Relaxed structures: β-Al0.5In0.25Ga1.25O3/β-Al0.25Ga1.75O3 on β-AlIn0.5Ga0.5O3(−201)

Each layer is strained to the substrate's lattice, and an alloy is one ordered cell. In a superlattice, the layers' middles were held while the interfaces relaxed.

Bulk beta-Al0.25Ga1.75O3, strained in its (-201) plane (Al0.25Ga1.75O3), relaxed in r2SCAN:
{"group": "Pm", "cell": {"a": 5.767, "b": 3.068, "c": 12.226, "beta": 101.89}, "sites": [["Al", "1a", 0.6841, 0, 0.3405], ["Ga", "1a", 0.204, 0, 0.9132], ["Ga", "1a", 0.3125, 0, 0.6577], ["Ga", "1a", 0.8007, 0, 0.0902], ["Ga", "1b", 0.1977, 0.5, 0.4091], ["Ga", "1b", 0.3207, 0.5, 0.1622], ["Ga", "1b", 0.6849, 0.5, 0.84], ["Ga", "1b", 0.7933, 0.5, 0.5833], ["O", "1a", 0.1126, 0, 0.1654], ["O", "1a", 0.2523, 0, 0.4948], ["O", "1a", 0.4339, 0, 0.8255], ["O", "1a", 0.5735, 0, 0.1795], ["O", "1a", 0.7396, 0, 0.4972], ["O", "1a", 0.8926, 0, 0.8384], ["O", "1b", 0.1041, 0.5, 0.6603], ["O", "1b", 0.2593, 0.5, 0.9989], ["O", "1b", 0.4414, 0.5, 0.3282], ["O", "1b", 0.5648, 0.5, 0.6722], ["O", "1b", 0.7458, 0.5, 0.0046], ["O", "1b", 0.8823, 0.5, 0.3388]]}

A superlattice of the two layers (9 Al, 36 Ga, 3 In and 72 O atoms), relaxed in r2SCAN:
120
Lattice="14.9797 0 0 0 3.068 0 5.9097 0 27.8132" pbc="T T T"
Al 5.081 0 0.009
Ga 12.593 1.534 0.008
O 3.376 0 0.942
O 5.766 1.534 0.933
O 13.314 0 0.988
O 10.826 1.534 1.008
O 8.31 0 1.193
O 0.94 1.534 1.171
Ga 15.02 0 1.699
Ga 7.433 1.534 1.735
Ga 3.484 0 2.815
Ga 10.906 1.534 2.876
O 10.028 0 3.427
O 2.627 1.534 3.39
O 5.173 0 3.585
O 15.085 0 3.585
O 7.632 1.534 3.608
O 12.598 1.534 3.612
Al 8.582 0 4.62
Ga 13.314 0 4.573
Ga 1.091 1.534 4.628
Ga 5.875 1.534 4.569
O 9.256 1.534 5.549
O 1.799 0 5.6
O 6.904 0 5.594
O 14.305 1.534 5.621
O 11.794 0 5.816
O 4.362 1.534 5.81
Ga 3.481 0 6.345
Ga 10.916 1.534 6.354
Ga 6.975 0 7.463
Ga 14.383 1.534 7.492
O 13.505 0 8.038
O 6.096 1.534 7.999
O 3.574 0 8.212
O 8.661 0 8.207
O 11.111 1.534 8.222
O 16.081 1.534 8.215
Al 12.031 0 9.208
Ga 16.783 0 9.199
Ga 4.569 1.534 9.204
Ga 9.358 1.534 9.195
O 12.699 1.534 10.128
O 5.259 0 10.223
O 10.355 0 10.204
O 2.82 1.534 10.182
O 15.278 0 10.449
O 7.818 1.534 10.398
Ga 14.35 1.534 10.903
Ga 6.952 0 10.962
Ga 3.091 1.534 12.018
Ga 10.362 0 12.077
O 17.233 0 12.568
O 9.487 1.534 12.618
O 7.146 0 12.821
O 4.732 1.534 12.835
O 14.38 1.534 12.761
O 12.013 0 12.853
Ga 5.402 0 13.825
In 15.507 0 13.804
Al 8.068 1.534 13.82
Ga 12.669 1.534 13.859
O 8.706 0 14.781
O 6.413 1.534 14.797
O 13.616 0 14.907
O 16.276 1.534 14.975
O 3.9 0 15.098
O 11.178 1.534 15.069
Ga 10.34 0 15.637
Ga 17.97 1.534 15.592
Ga 6.591 1.534 16.652
Ga 13.832 0 16.766
O 5.736 0 17.202
O 12.961 1.534 17.298
O 17.836 1.534 17.449
O 10.615 0 17.486
O 8.229 1.534 17.472
O 15.481 0 17.572
In 4.003 0 18.471
Ga 8.89 0 18.49
Al 11.552 1.534 18.474
Al 16.142 1.534 18.494
O 12.202 0 19.442
O 17.057 0 19.522
O 9.898 1.534 19.452
O 4.783 1.534 19.632
O 7.383 0 19.743
O 14.72 1.534 19.692
Ga 6.48 1.534 20.248
Ga 13.867 0 20.257
Ga 10.076 1.534 21.305
Ga 17.305 0 21.385
O 9.219 0 21.857
O 16.452 1.534 21.955
O 14.105 0 22.129
O 6.346 1.534 22.107
O 11.705 1.534 22.143
O 18.955 0 22.222
Ga 12.382 0 23.135
Al 19.622 1.534 23.141
In 7.517 0 23.155
Al 15.041 1.534 23.164
O 15.701 0 24.091
O 5.588 0 24.184
O 13.365 1.534 24.167
O 8.302 1.534 24.33
O 10.863 0 24.373
O 18.223 1.534 24.372
Ga 17.354 0 24.911
Ga 10.012 1.534 24.961
Ga 5.899 0 26.043
Ga 13.356 1.534 26.05
O 12.456 0 26.607
O 20.022 1.534 26.608
O 17.494 0 26.791
O 10.03 1.534 26.833
O 15.039 1.534 26.799
O 7.584 0 26.856
Ga 15.747 0 27.785
Al 8.291 1.534 27.751
